Relaxed crystal structures

CaPb3Se4 (Cmmm), relaxed in r2SCAN+rVV10:
{"group": "Cmmm", "cell": {"a": 8.637, "b": 12.193, "c": 4.3}, "sites": [["Ca", "2a", 0, 0, 0], ["Pb", "2b", 0.5, 0, 0], ["Pb", "4f", 0.25, 0.25, 0.5], ["Se", "4h", 0.2408, 0, 0.5], ["Se", "4i", 0, 0.2451, 0]]}
